Relaxed point defects in Bi2Sc2In2S9 (P21/m)

Each is one defect in a periodic cell, named by the atoms that it adds and removes. Nearby atoms may have rearranged, and its site needn't be the most stable one. Unless it was free, the lattice is the bulk crystal's, which may come from another functional.

One interstitial S atom (Bi12In12S55Sc12, charge -2), loosely relaxed in r2SCAN+rVV10:
91
Lattice="11.0681 0 0.0457 0 11.579 0 -1.1693 0 16.2486" pbc="T T T"
S 6.199 10.621 0.625
S 9.855 10.619 0.84
S 9.839 2.87 0.851
S 9.836 6.794 0.85
S 2.705 10.621 1.291
S 2.763 2.923 1.357
Sc 8.069 4.826 1.364
S 2.763 6.755 1.357
Sc 7.959 0.759 1.505
S 6.446 2.861 1.483
S 6.446 6.789 1.478
Sc 7.953 8.896 1.495
Bi 0.868 1.046 1.608
Bi 0.934 4.84 1.629
Bi 0.858 8.625 1.609
In 4.902 10.619 2.794
S 7.372 10.612 3.331
S 9.533 8.508 3.549
S 9.54 1.129 3.552
In 5.286 2.878 3.588
S 9.118 4.819 3.607
In 5.287 6.786 3.583
S 4.036 0.886 4.277
S 3.978 4.834 4.309
S 4.037 8.774 4.282
S 0.825 10.61 5.025
S 0.933 2.946 5.053
S 0.928 6.699 5.053
Sc 9.198 10.61 5.079
Sc 9.417 2.922 5.231
Sc 9.408 6.723 5.23
S 6.827 2.874 5.629
S 6.82 6.769 5.631
S 7.06 10.613 6.436
In 5.363 0.906 6.607
In 5.325 4.823 6.634
In 5.359 8.745 6.611
Bi 1.185 0.943 6.826
Bi 1.185 8.697 6.824
Bi 1.244 4.82 6.901
S 9.611 0.996 7.021
S 9.611 8.653 7.022
S 9.623 4.824 7.057
S 3.725 2.874 7.426
S 3.72 6.772 7.417
S 3.68 10.621 7.463
S 6.413 4.824 8.947
S 6.384 1.029 9.025
S 6.384 8.621 9.022
S 0.544 2.895 9.206
S 0.544 6.753 9.207
S 0.522 10.613 9.161
Bi 8.875 10.616 9.21
Bi 8.933 2.881 9.367
Bi 8.932 6.768 9.368
In 4.772 2.898 9.772
In 4.77 6.757 9.764
In 4.787 10.619 9.767
S 3.293 4.832 10.729
S 3.297 0.961 10.755
S 3.295 8.696 10.752
Sc 0.714 0.966 11.006
Sc 0.707 4.827 11.037
Sc 0.711 8.688 11.006
S 9.203 0.942 11.161
S 9.197 4.826 11.212
S 9.201 8.71 11.161
S 6.06 10.612 12.15
S 6.044 2.922 12.156
S 6.03 6.722 12.153
S 0.852 2.901 12.606
S 0.853 6.758 12.605
S 0.854 10.618 12.579
In 4.728 0.975 12.931
In 4.655 4.819 12.933
In 4.716 8.674 12.923
Bi 8.586 2.879 14.498
Bi 8.593 6.761 14.498
Bi 8.512 10.61 14.471
S 3.226 1.008 14.834
S 3.224 8.646 14.831
S 3.277 4.829 14.927
Sc 1.611 10.617 14.918
S 6.808 0.988 15.011
Sc 1.59 2.908 14.976
S 6.829 4.821 14.994
Sc 1.59 6.746 14.977
S 6.812 8.653 15.002
S -0.229 0.966 15.223
S -0.233 8.691 15.223
S -0.233 4.828 15.269

One interstitial S atom (Bi12In12S55Sc12, charge -1, atomic moments summing to 0.7 μB), relaxed in r2SCAN+rVV10:
91
Lattice="11.0681 0 0.0457 0 11.579 0 -1.1693 0 16.2486" pbc="T T T"
S 6.225 10.621 0.745
S 9.851 2.874 0.864
S 9.851 6.789 0.865
S 9.852 10.62 0.859
S 2.694 10.623 1.281
S 2.78 2.916 1.359
Sc 8.072 4.827 1.37
S 2.779 6.761 1.36
Sc 7.998 0.819 1.483
S 6.442 2.866 1.474
S 6.441 6.787 1.473
Sc 7.995 8.836 1.476
Bi 0.869 1.064 1.621
Bi 0.975 4.839 1.646
Bi 0.861 8.611 1.62
In 4.709 10.621 2.87
S 7.205 10.613 3.23
S 9.499 1.101 3.567
In 5.274 2.887 3.576
S 9.106 4.821 3.616
In 5.275 6.777 3.576
S 9.493 8.536 3.565
S 3.966 0.937 4.297
S 3.958 4.832 4.303
S 3.966 8.724 4.301
S 0.908 2.946 5.045
S 0.903 6.699 5.045
S 0.836 10.611 5.012
Sc 9.249 10.61 5.078
Sc 9.396 2.924 5.245
Sc 9.389 6.721 5.246
S 6.807 2.865 5.618
S 6.806 6.776 5.62
S 6.989 10.613 6.182
In 5.333 0.919 6.613
In 5.319 4.824 6.623
In 5.328 8.731 6.61
Bi 1.183 0.952 6.82
Bi 1.181 8.689 6.818
Bi 1.232 4.823 6.891
S 9.606 0.979 7.016
S 9.605 8.671 7.017
S 9.61 4.823 7.062
S 3.718 2.886 7.433
S 3.715 6.764 7.432
S 3.682 10.616 7.462
S 6.421 4.826 8.934
S 6.41 1.001 8.986
S 6.405 8.645 8.98
S 0.547 2.894 9.202
S 0.546 6.754 9.201
S 0.54 10.614 9.166
Bi 8.921 10.616 9.269
Bi 8.938 2.886 9.377
Bi 8.938 6.762 9.376
In 4.795 2.892 9.767
In 4.794 6.76 9.767
In 4.806 10.618 9.763
S 3.308 4.827 10.726
S 3.312 8.699 10.747
S 3.317 0.96 10.752
Sc 0.735 0.976 11.007
Sc 0.725 4.828 11.036
Sc 0.731 8.679 11.004
S 9.219 0.944 11.177
S 9.209 4.826 11.218
S 9.216 8.706 11.175
S 6.061 2.911 12.149
S 6.051 6.732 12.151
S 6.073 10.611 12.154
S 0.867 2.9 12.613
S 0.871 6.76 12.611
S 0.86 10.617 12.576
In 4.731 0.972 12.929
In 4.674 4.818 12.92
In 4.717 8.675 12.918
Bi 8.606 2.882 14.504
Bi 8.61 6.759 14.505
Bi 8.522 10.61 14.487
S 3.256 0.981 14.862
S 3.289 4.829 14.915
S 3.256 8.674 14.861
Sc 1.607 10.617 14.902
S 6.823 0.992 15.016
Sc 1.609 2.903 14.979
S 6.847 4.821 14.998
Sc 1.609 6.752 14.979
S 6.826 8.65 15.009
S -0.223 0.966 15.24
S -0.227 8.691 15.24
S -0.218 4.828 15.284

One interstitial Sc atom (Bi12In12S54Sc13, charge +3), loosely relaxed in r2SCAN+rVV10:
91
Lattice="11.0681 0 0.0457 0 11.579 0 -1.1693 0 16.2486" pbc="T T T"
S 9.832 6.735 0.812
S 9.833 10.642 0.82
S 9.896 2.895 0.853
S 2.748 6.812 1.226
Sc 4.502 8.687 1.229
S 2.746 10.564 1.223
Sc 8.05 1.006 1.298
Sc 8.047 4.792 1.307
Sc 8.179 8.684 1.311
S 2.741 2.904 1.357
S 6.371 2.899 1.406
S 6.352 6.826 1.423
S 6.353 10.545 1.416
Bi 0.801 8.693 1.54
Bi 0.9 1.043 1.619
Bi 0.892 4.767 1.604
S 8.961 0.932 3.582
In 5.255 2.896 3.563
S 8.969 4.847 3.582
S 9.032 8.678 3.592
In 5.432 6.689 3.723
In 5.436 10.69 3.718
S 3.976 8.69 3.796
S 3.922 0.945 4.267
S 3.927 4.85 4.271
S 0.755 2.893 4.939
S 0.818 6.768 4.965
S 0.816 10.598 4.963
Sc 9.239 2.89 5.193
Sc 9.337 6.759 5.219
Sc 9.335 10.604 5.217
S 6.697 2.893 5.651
S 6.774 6.78 5.759
S 6.772 10.579 5.756
In 5.182 0.989 6.67
In 5.183 4.797 6.674
Bi 1.077 0.97 6.789
Bi 1.078 4.819 6.789
Bi 1.113 8.683 6.837
In 5.364 8.683 6.842
S 9.505 0.965 6.995
S 9.507 4.823 6.995
S 9.523 8.685 7.017
S 3.661 6.824 7.42
S 3.662 10.547 7.425
S 3.586 2.893 7.472
S 6.361 0.96 8.933
S 6.363 4.825 8.936
S 6.431 8.683 9.083
S 0.472 2.895 9.16
S 0.512 6.741 9.156
S 0.511 10.627 9.155
Bi 8.867 2.893 9.413
Bi 8.904 6.751 9.419
Bi 8.905 10.617 9.42
In 4.765 2.895 9.773
In 4.749 6.744 9.785
In 4.749 10.627 9.791
S 3.287 0.967 10.751
S 3.289 4.83 10.751
S 3.329 8.685 10.83
Sc 0.713 0.995 10.989
Sc 0.714 4.801 10.99
Sc 0.738 8.69 10.964
S 9.19 0.976 11.24
S 9.191 4.815 11.24
S 9.222 8.684 11.234
S 6.056 2.889 12.142
S 6.09 6.704 12.149
S 6.096 10.656 12.146
S 0.853 2.898 12.611
S 0.793 6.759 12.555
S 0.786 10.622 12.557
In 4.684 0.972 12.911
In 4.682 4.805 12.913
In 4.85 8.683 12.939
Bi 8.59 2.885 14.402
Bi 8.586 6.734 14.407
Bi 8.598 10.619 14.416
S 3.284 0.938 14.905
Sc 1.656 2.893 14.943
S 3.283 4.852 14.908
Sc 1.534 6.687 14.852
S 3.229 8.684 14.881
S 6.833 8.68 14.942
Sc 1.535 10.679 14.852
S 6.845 0.982 14.958
S 6.846 4.79 14.961
S -0.291 8.682 15.189
S -0.237 0.982 15.264
S -0.24 4.803 15.251

One interstitial Sc atom (Bi12In12S54Sc13, charge +2, atomic moments summing to 0.7 μB), loosely relaxed in r2SCAN+rVV10:
91
Lattice="11.0681 0 0.0457 0 11.579 0 -1.1693 0 16.2486" pbc="T T T"
S 9.752 2.907 0.8
S 9.859 6.72 0.865
S 9.861 10.653 0.87
S 2.789 6.828 1.223
Sc 4.515 8.68 1.211
S 2.806 10.531 1.221
Sc 8.056 1.015 1.26
S 2.986 2.907 1.347
Sc 8.044 4.78 1.258
Sc 8.212 8.684 1.282
S 6.372 2.892 1.41
S 6.376 6.826 1.408
S 6.374 10.544 1.394
Bi 0.875 8.702 1.574
Bi 0.991 1.258 1.809
Bi 0.998 4.565 1.764
In 5.21 2.899 3.535
S 8.942 0.94 3.576
S 8.935 4.842 3.576
S 9.007 8.68 3.597
In 5.459 6.676 3.694
In 5.456 10.698 3.682
S 4.02 8.685 3.828
S 3.915 0.93 4.264
S 3.917 4.867 4.272
S 0.755 2.893 4.951
S 0.808 6.765 4.967
S 0.808 10.601 4.969
Sc 9.223 2.895 5.169
Sc 9.322 6.75 5.194
Sc 9.323 10.611 5.196
S 6.679 2.889 5.628
S 6.764 10.585 5.745
S 6.767 6.775 5.756
In 5.176 0.989 6.652
In 5.178 4.793 6.658
Bi 1.069 0.964 6.807
Bi 1.074 4.824 6.804
Bi 1.105 8.684 6.841
In 5.337 8.685 6.804
S 9.499 0.968 6.984
S 9.503 4.821 6.984
S 9.518 8.684 7.003
S 3.647 6.817 7.41
S 3.646 10.553 7.415
S 3.574 2.891 7.461
S 6.341 0.968 8.914
S 6.34 4.817 8.92
S 6.408 8.685 9.046
S 0.465 2.894 9.162
S 0.499 6.746 9.165
S 0.497 10.621 9.163
Bi 8.861 2.894 9.388
Bi 8.891 6.755 9.399
Bi 8.89 10.615 9.397
In 4.739 2.894 9.771
In 4.731 6.751 9.777
In 4.731 10.623 9.779
S 3.254 0.96 10.734
S 3.255 4.835 10.732
S 3.294 8.689 10.814
Sc 0.689 0.991 11.003
Sc 0.689 4.804 11.003
Sc 0.713 8.69 10.998
S 9.167 0.976 11.212
S 9.168 4.815 11.212
S 9.196 8.686 11.212
S 6.034 2.893 12.103
S 6.065 6.716 12.096
S 6.066 10.641 12.1
S 0.814 2.898 12.621
S 0.744 6.749 12.585
S 0.746 10.632 12.587
In 4.686 0.966 12.882
In 4.682 4.816 12.883
In 4.834 8.679 12.926
Bi 8.6 2.885 14.441
Bi 8.665 6.726 14.495
Bi 8.664 10.625 14.496
S 3.296 0.941 14.877
S 6.841 0.947 14.91
Sc 1.657 2.888 14.943
S 3.293 4.846 14.878
S 6.841 4.831 14.906
Sc 1.539 6.668 14.889
S 3.226 8.683 14.855
S 6.877 8.679 14.918
Sc 1.534 10.7 14.894
S -0.263 8.682 15.224
S -0.211 1.03 15.402
S -0.213 4.759 15.37

One interstitial Bi atom (Bi13In12S54Sc12, charge +5), relaxed in r2SCAN+rVV10:
91
Lattice="11.0681 0 0.0457 0 11.579 0 -1.1693 0 16.2486" pbc="T T T"
S 10.175 2.85 1.019
S 10.127 6.697 1.029
S 10.16 10.569 1.064
Sc 8.328 4.74 1.195
Sc 8.303 0.919 1.337
S 3.133 2.861 1.27
S 3.156 6.771 1.263
Sc 8.235 8.612 1.318
S 3.112 10.552 1.307
S 6.639 10.607 1.416
S 6.697 2.837 1.535
S 6.678 6.612 1.458
Bi 1.337 0.909 1.56
Bi 1.385 4.839 1.681
Bi 1.304 8.655 1.773
In 4.97 2.884 3.275
In 5.062 6.687 3.286
In 5.126 10.563 3.328
S 8.816 8.572 3.734
S 9.169 0.987 3.772
S 9.204 4.777 3.833
S 3.761 0.905 4.198
S 3.691 4.801 4.202
S 3.826 8.638 4.194
S -0.072 3.891 4.362
S 0.583 10.143 4.747
Bi 0.506 1.098 4.873
S 0.604 6.888 5.262
Sc 9.058 10.455 5.3
S 6.407 2.896 5.495
S 6.553 6.629 5.459
Sc 9.092 6.866 5.495
S 6.533 10.616 5.534
Sc 8.837 2.911 5.553
In 5.072 0.924 6.497
In 5.031 4.883 6.512
In 5.159 8.572 6.454
S 9.814 0.981 6.916
Bi 0.913 8.78 7.046
Bi 0.821 5.028 7.059
S 9.291 8.762 7.239
S 3.414 2.886 7.324
S 9.238 4.846 7.257
S 3.454 10.545 7.343
S 3.426 6.749 7.406
Bi 1.709 0.95 8.177
S 6.198 0.941 8.795
S 6.198 4.784 8.805
S 6.22 8.64 8.789
S 0.317 6.7 9.221
S 0.213 2.874 9.424
S 0.19 10.599 9.444
Bi 8.653 6.701 9.57
In 4.64 2.876 9.663
In 4.609 6.722 9.681
In 4.648 10.564 9.659
Bi 8.606 2.877 9.775
Bi 8.569 10.552 9.793
S 2.995 0.936 10.448
S 3.179 4.768 10.689
S 3.197 8.685 10.705
Sc 0.658 4.812 11.128
Sc 0.672 8.66 11.139
Sc 0.515 0.939 11.345
S 9.113 4.838 11.42
S 9.132 8.591 11.419
S 9.021 0.945 11.568
S 6.039 2.875 11.89
S 6.065 6.712 11.93
S 6.061 10.555 11.879
S 0.812 2.933 12.748
In 4.73 4.808 12.738
S 0.864 6.735 12.68
In 4.764 8.624 12.757
S 0.808 10.521 12.76
In 5.467 0.923 13.24
Bi 9.09 2.929 14.639
S 3.526 0.92 14.67
Bi 8.931 6.717 14.651
Bi 9.073 10.453 14.682
Sc 1.996 2.898 14.918
S 7.159 4.745 14.893
S 3.622 4.811 14.871
Sc 1.941 6.718 14.913
S 3.617 8.627 14.87
S 7.147 8.647 14.936
Sc 1.981 10.53 14.945
S 7.27 0.918 14.998
S 0.146 0.918 15.285
S 0.121 4.787 15.341
S 0.095 8.634 15.409

One interstitial Bi atom (Bi13In12S54Sc12, charge +3), relaxed in r2SCAN+rVV10:
91
Lattice="11.0681 0 0.0457 0 11.579 0 -1.1693 0 16.2486" pbc="T T T"
S 9.829 2.901 0.785
S 9.808 6.733 0.816
S 9.804 10.637 0.803
Bi 4.475 8.687 1.155
Sc 8.063 4.754 1.34
S 2.62 6.749 1.25
S 2.625 10.639 1.267
Sc 8.055 1.05 1.361
S 2.683 2.906 1.368
Sc 8.187 8.693 1.373
S 6.347 2.899 1.452
S 6.435 6.756 1.528
Bi 0.799 1.076 1.57
Bi 0.81 4.748 1.61
Bi 0.71 8.7 1.551
S 6.444 10.617 1.56
S 9.04 0.945 3.605
In 5.287 2.903 3.632
S 9.044 4.84 3.598
S 9.074 8.68 3.631
In 5.488 6.676 3.808
In 5.47 10.688 3.823
S 4.034 8.675 4.042
S 3.96 0.953 4.335
S 3.957 4.852 4.331
S 0.813 2.895 4.957
S 0.858 6.766 4.983
S 0.858 10.602 4.981
Sc 9.304 2.896 5.223
Sc 9.383 6.75 5.249
Sc 9.383 10.615 5.252
S 6.757 2.885 5.693
S 6.841 6.761 5.836
S 6.842 10.601 5.837
In 5.229 0.996 6.725
In 5.23 4.783 6.715
Bi 1.136 0.971 6.803
Bi 1.138 4.817 6.805
Bi 1.158 8.687 6.846
In 5.356 8.685 6.82
S 9.561 0.971 7.015
S 9.562 4.822 7.016
S 9.573 8.684 7.037
S 3.626 2.893 7.515
S 3.697 6.8 7.458
S 3.688 10.566 7.46
S 6.402 0.975 8.989
S 6.392 4.803 8.987
S 6.446 8.683 9.083
S 0.509 2.893 9.163
S 0.54 6.741 9.162
S 0.54 10.63 9.16
Bi 8.899 2.895 9.407
Bi 8.931 6.756 9.424
Bi 8.934 10.613 9.422
In 4.784 2.888 9.818
In 4.786 6.745 9.809
In 4.784 10.626 9.803
S 3.314 0.954 10.781
S 3.313 4.833 10.773
S 3.355 8.69 10.831
Sc 0.733 1.003 10.988
Sc 0.73 4.794 10.988
Sc 0.761 8.689 10.964
S 9.21 0.984 11.244
S 9.208 4.806 11.245
S 9.24 8.687 11.239
S 6.042 2.891 12.229
S 6.118 6.684 12.17
S 6.111 10.661 12.179
S 0.761 6.751 12.547
S 0.783 10.628 12.545
S 0.925 2.902 12.597
In 4.882 8.668 12.931
In 4.651 0.951 12.97
In 4.646 4.827 12.961
Bi 8.411 2.884 14.289
Bi 8.535 6.735 14.411
Bi 8.5 10.611 14.393
S 3.096 8.685 14.706
S 3.234 4.864 14.95
Sc 1.433 6.641 14.858
Sc 1.432 10.729 14.861
S 3.232 0.931 14.955
S 6.76 0.958 15.006
Sc 1.597 2.898 14.968
S 6.771 4.821 14.997
S 6.753 8.669 14.998
S -0.325 1.016 15.201
S -0.328 4.772 15.233
S -0.336 8.686 15.192

One interstitial Bi atom (Bi13In12S54Sc12, charge +4, atomic moments summing to 0.7 μB), relaxed in r2SCAN+rVV10:
91
Lattice="11.0681 0 0.0457 0 11.579 0 -1.1693 0 16.2486" pbc="T T T"
S 10.124 2.853 0.988
S 10.093 6.705 1.024
S 10.111 10.568 1.018
Sc 8.311 4.752 1.224
S 3.062 2.842 1.314
S 3.115 6.778 1.291
Sc 8.222 8.615 1.348
Sc 8.26 0.918 1.403
S 3.04 10.586 1.356
S 6.592 10.591 1.392
Bi 1.172 0.917 1.536
S 6.651 2.855 1.507
S 6.658 6.621 1.493
Bi 1.348 4.841 1.69
Bi 1.268 8.671 1.79
In 4.979 2.918 3.282
In 5.041 6.691 3.314
In 5.148 10.505 3.337
S 9.191 0.951 3.741
S 8.873 8.647 3.738
S 9.225 4.751 3.841
S 3.692 4.8 4.236
S 3.816 8.637 4.226
S 3.835 0.894 4.27
S -0.054 3.838 4.357
Bi 1.096 1.101 4.827
S 0.647 10.206 4.789
S 0.627 6.892 5.22
Sc 9.13 10.581 5.341
Sc 9.115 6.889 5.443
Sc 8.926 2.741 5.508
S 6.456 2.899 5.473
S 6.572 6.642 5.452
S 6.559 10.595 5.524
In 5.081 4.871 6.533
In 5.185 8.575 6.495
In 5.195 0.933 6.566
Bi 0.792 4.983 6.985
S 9.614 0.933 7.079
Bi 0.99 8.739 7.051
S 9.246 4.829 7.201
S 9.356 8.748 7.21
S 3.473 2.872 7.346
S 3.465 6.756 7.404
S 3.498 10.566 7.36
Bi 1.686 0.957 8.083
S 6.213 4.776 8.827
S 6.24 8.663 8.818
S 6.221 0.939 8.873
S 0.342 6.69 9.204
S 0.274 2.903 9.387
S 0.271 10.567 9.421
Bi 8.69 6.707 9.539
Bi 8.68 2.847 9.578
Bi 8.667 10.586 9.577
In 4.633 2.875 9.71
In 4.636 6.727 9.69
In 4.641 10.572 9.708
S 3 0.939 10.441
S 3.174 4.793 10.697
S 3.186 8.664 10.706
Sc 0.634 4.822 11.125
Sc 0.646 8.644 11.143
Sc 0.533 0.933 11.317
S 9.097 4.8 11.34
S 9.113 8.639 11.335
S 9.031 0.942 11.423
S 6.014 2.881 11.948
S 6.033 10.557 11.94
S 6.041 6.717 11.968
S 0.825 2.931 12.733
S 0.82 6.732 12.698
In 4.695 4.81 12.763
In 4.72 8.632 12.778
S 0.825 10.52 12.752
In 5.376 0.925 13.261
Bi 9.025 2.923 14.602
Bi 8.883 6.722 14.647
Bi 9.01 10.46 14.635
S 3.496 0.922 14.775
Sc 1.945 2.892 14.943
S 3.569 4.818 14.892
S 7.116 4.757 14.916
Sc 1.886 6.721 14.935
S 3.559 8.628 14.887
S 7.224 0.917 15.009
S 7.101 8.645 14.954
Sc 1.925 10.542 14.986
S 0.086 0.928 15.227
S 0.076 4.782 15.349
S 0.049 8.642 15.422

One interstitial Bi atom (Bi13In12S54Sc12, charge +2, atomic moments summing to 0.7 μB), relaxed in r2SCAN+rVV10:
91
Lattice="11.0681 0 0.0457 0 11.579 0 -1.1693 0 16.2486" pbc="T T T"
S 9.778 2.869 0.769
S 9.851 10.639 0.844
S 9.856 6.723 0.894
Bi 4.526 8.709 0.999
Sc 8.065 1.055 1.322
S 2.871 2.88 1.35
Sc 8.097 4.75 1.329
S 2.696 6.759 1.274
S 2.662 10.655 1.271
Sc 8.215 8.694 1.368
S 6.365 2.914 1.454
S 6.464 6.746 1.51
Bi 0.804 8.686 1.618
S 6.511 10.648 1.605
Bi 0.865 1.204 1.665
Bi 0.955 4.626 1.805
S 9.073 0.962 3.591
In 5.251 2.89 3.599
S 9.01 4.833 3.619
S 9.086 8.679 3.642
In 5.43 6.687 3.741
In 5.421 10.69 3.79
S 4.011 8.686 4.071
S 3.92 0.953 4.337
S 3.933 4.845 4.314
S 0.807 2.903 4.984
S 0.837 6.764 4.991
S 0.842 10.6 4.987
Sc 9.289 2.893 5.213
Sc 9.355 6.742 5.246
Sc 9.356 10.63 5.232
S 6.733 2.885 5.666
S 6.799 6.758 5.781
S 6.812 10.609 5.807
In 5.218 1 6.706
In 5.222 4.791 6.694
Bi 1.127 0.963 6.817
Bi 1.13 4.827 6.826
In 5.304 8.679 6.753
Bi 1.133 8.689 6.851
S 9.548 0.974 7.016
S 9.547 4.82 7.024
S 9.549 8.686 7.034
S 3.662 6.788 7.447
S 3.66 10.576 7.444
S 3.609 2.898 7.508
S 6.371 0.98 8.97
S 6.374 4.81 8.963
S 6.414 8.68 9.02
S 0.498 2.894 9.167
S 0.521 6.747 9.179
S 0.524 10.62 9.173
Bi 8.885 2.895 9.391
Bi 8.911 6.753 9.413
Bi 8.918 10.612 9.409
In 4.76 2.898 9.815
In 4.765 6.755 9.786
In 4.761 10.611 9.78
S 3.287 0.947 10.762
S 3.28 4.849 10.761
S 3.324 8.686 10.828
Sc 0.711 0.998 10.998
Sc 0.702 4.803 11.003
Sc 0.729 8.677 11.001
S 9.191 0.985 11.225
S 9.182 4.801 11.227
S 9.206 8.687 11.223
S 6.113 6.682 12.117
S 6.11 10.667 12.12
S 6.021 2.892 12.192
S 0.891 2.905 12.605
S 0.687 6.738 12.591
S 0.722 10.632 12.567
In 4.656 0.947 12.939
In 4.656 4.835 12.931
In 4.922 8.673 12.898
Bi 8.457 2.866 14.366
Bi 8.63 6.71 14.523
Bi 8.564 10.599 14.464
S 3.08 8.689 14.61
S 3.243 0.928 14.928
S 3.258 4.871 14.924
Sc 1.444 6.63 14.902
Sc 1.423 10.752 14.881
S 6.767 0.916 14.959
Sc 1.613 2.91 14.961
S 6.792 4.834 14.977
S 6.791 8.655 14.997
S -0.301 1.045 15.266
S -0.29 8.679 15.254
S -0.285 4.749 15.374

One interstitial In atom (Bi12In13S54Sc12, charge +3), loosely relaxed in r2SCAN+rVV10:
91
Lattice="11.0681 0 0.0457 0 11.579 0 -1.1693 0 16.2486" pbc="T T T"
S 9.849 2.898 0.836
S 9.816 6.726 0.825
S 9.814 10.648 0.824
In 4.561 8.688 1.149
S 2.694 6.791 1.241
S 2.697 10.592 1.241
Sc 8.044 1.026 1.324
Sc 8.045 4.769 1.322
S 2.714 2.903 1.37
S 6.348 2.895 1.437
Sc 8.194 8.684 1.367
S 6.383 6.807 1.468
S 6.382 10.559 1.473
Bi 0.868 1.034 1.596
Bi 0.874 4.776 1.602
Bi 0.795 8.695 1.557
S 8.96 0.929 3.607
In 5.276 2.901 3.614
S 8.97 4.85 3.605
S 9.047 8.679 3.636
S 4.021 8.682 3.73
In 5.48 6.682 3.767
In 5.468 10.687 3.768
S 3.954 0.943 4.314
S 3.952 4.856 4.315
S 0.775 2.894 4.956
S 0.84 6.769 4.987
S 0.838 10.598 4.985
Sc 9.26 2.893 5.211
Sc 9.363 6.753 5.248
Sc 9.361 10.61 5.249
S 6.725 2.888 5.696
S 6.807 6.782 5.811
S 6.802 10.577 5.807
In 5.202 0.987 6.709
In 5.203 4.796 6.706
Bi 1.101 0.972 6.804
Bi 1.104 4.817 6.804
Bi 1.133 8.685 6.86
In 5.406 8.683 6.896
S 9.531 0.969 7.018
S 9.535 4.821 7.018
S 9.547 8.685 7.046
S 3.61 2.893 7.508
S 3.691 6.829 7.451
S 3.689 10.538 7.458
S 6.379 0.964 8.973
S 6.378 4.818 8.973
S 6.454 8.682 9.135
S 0.489 2.895 9.173
S 0.531 6.741 9.172
S 0.529 10.629 9.17
Bi 8.883 2.896 9.427
Bi 8.921 6.755 9.44
Bi 8.922 10.614 9.44
In 4.781 2.895 9.812
In 4.764 6.74 9.823
In 4.763 10.628 9.827
S 3.295 0.965 10.769
S 3.298 4.831 10.774
S 3.351 8.684 10.865
Sc 0.722 1 11
Sc 0.722 4.798 11.001
Sc 0.757 8.689 10.978
S 9.201 0.98 11.259
S 9.201 4.812 11.261
S 9.244 8.685 11.256
S 6.04 2.889 12.198
S 6.098 6.697 12.182
S 6.095 10.66 12.186
S 0.908 2.9 12.612
S 0.801 6.757 12.561
S 0.807 10.625 12.56
In 4.651 0.965 12.949
In 4.659 4.815 12.953
In 4.872 8.676 12.982
Bi 8.502 2.888 14.37
Bi 8.55 6.735 14.423
Bi 8.544 10.621 14.422
S 3.257 0.935 14.948
S 3.257 4.863 14.948
Sc 1.469 6.656 14.873
S 3.163 8.689 14.868
Sc 1.469 10.715 14.872
S 6.791 0.975 14.984
Sc 1.63 2.898 14.968
S 6.795 4.806 14.983
S 6.79 8.679 14.993
S -0.289 1.01 15.236
S -0.289 4.78 15.24
S -0.319 8.685 15.198

One interstitial In atom (Bi12In13S54Sc12, charge +1), relaxed in r2SCAN+rVV10:
91
Lattice="11.0681 0 0.0457 0 11.579 0 -1.1693 0 16.2486" pbc="T T T"
S 9.827 2.914 0.79
S 9.902 6.728 0.86
In 4.641 8.701 0.932
S 9.903 10.638 0.853
Sc 8.125 1.028 1.325
S 2.852 2.901 1.326
Sc 8.112 4.767 1.297
S 2.743 6.714 1.312
S 2.756 10.662 1.314
S 6.41 2.887 1.413
Sc 8.245 8.686 1.353
S 6.51 6.76 1.514
S 6.534 10.622 1.542
Bi 0.946 8.704 1.644
Bi 0.972 1.068 1.659
Bi 0.998 4.754 1.678
In 5.223 2.898 3.52
S 9.052 0.959 3.609
S 9.047 4.823 3.599
S 9.104 8.682 3.635
In 5.354 6.718 3.669
In 5.358 10.661 3.682
S 3.898 0.959 4.27
S 3.901 4.838 4.269
S 3.98 8.688 4.258
S 0.78 2.896 4.992
S 0.797 6.753 5.006
S 0.797 10.613 5.008
Sc 9.262 2.899 5.211
Sc 9.296 6.733 5.227
Sc 9.298 10.627 5.238
S 6.697 2.898 5.61
S 6.753 6.742 5.723
S 6.756 10.62 5.735
In 5.195 0.998 6.634
In 5.194 4.795 6.637
In 5.2 8.68 6.657
Bi 1.094 0.974 6.832
Bi 1.09 4.819 6.833
Bi 1.088 8.685 6.847
S 9.502 0.975 7.032
S 9.499 4.82 7.03
S 9.503 8.683 7.042
S 3.598 6.744 7.429
S 3.606 10.626 7.434
S 3.581 2.896 7.462
S 6.344 0.983 8.917
S 6.347 4.799 8.919
S 6.357 8.683 8.931
S 0.461 2.895 9.178
S 0.473 6.747 9.184
S 0.476 10.619 9.181
Bi 8.847 2.893 9.388
Bi 8.869 6.753 9.406
Bi 8.873 10.616 9.402
In 4.736 6.746 9.727
In 4.736 10.62 9.734
In 4.728 2.895 9.769
S 3.262 0.949 10.746
S 3.26 4.844 10.745
S 3.278 8.683 10.723
Sc 0.686 0.988 11.003
Sc 0.682 4.807 11.007
Sc 0.7 8.687 11.006
S 9.164 0.984 11.223
S 9.161 4.805 11.224
S 9.17 8.685 11.221
S 6.025 2.888 12.132
S 6.096 6.701 12.053
S 6.102 10.653 12.063
S 0.871 2.898 12.602
S 0.709 6.745 12.592
S 0.714 10.633 12.589
In 4.858 8.676 12.795
In 4.685 0.943 12.895
In 4.682 4.833 12.891
Bi 8.545 2.886 14.422
Bi 8.645 6.739 14.487
S 3.155 8.678 14.549
Bi 8.623 10.611 14.477
S 3.297 0.927 14.897
S 6.822 0.924 14.942
Sc 1.658 2.888 14.944
S 3.297 4.852 14.895
S 6.827 4.852 14.923
Sc 1.529 6.661 14.894
Sc 1.53 10.694 14.89
S 6.834 8.672 14.959
S -0.23 1.012 15.274
S -0.232 4.765 15.287
S -0.212 8.68 15.284
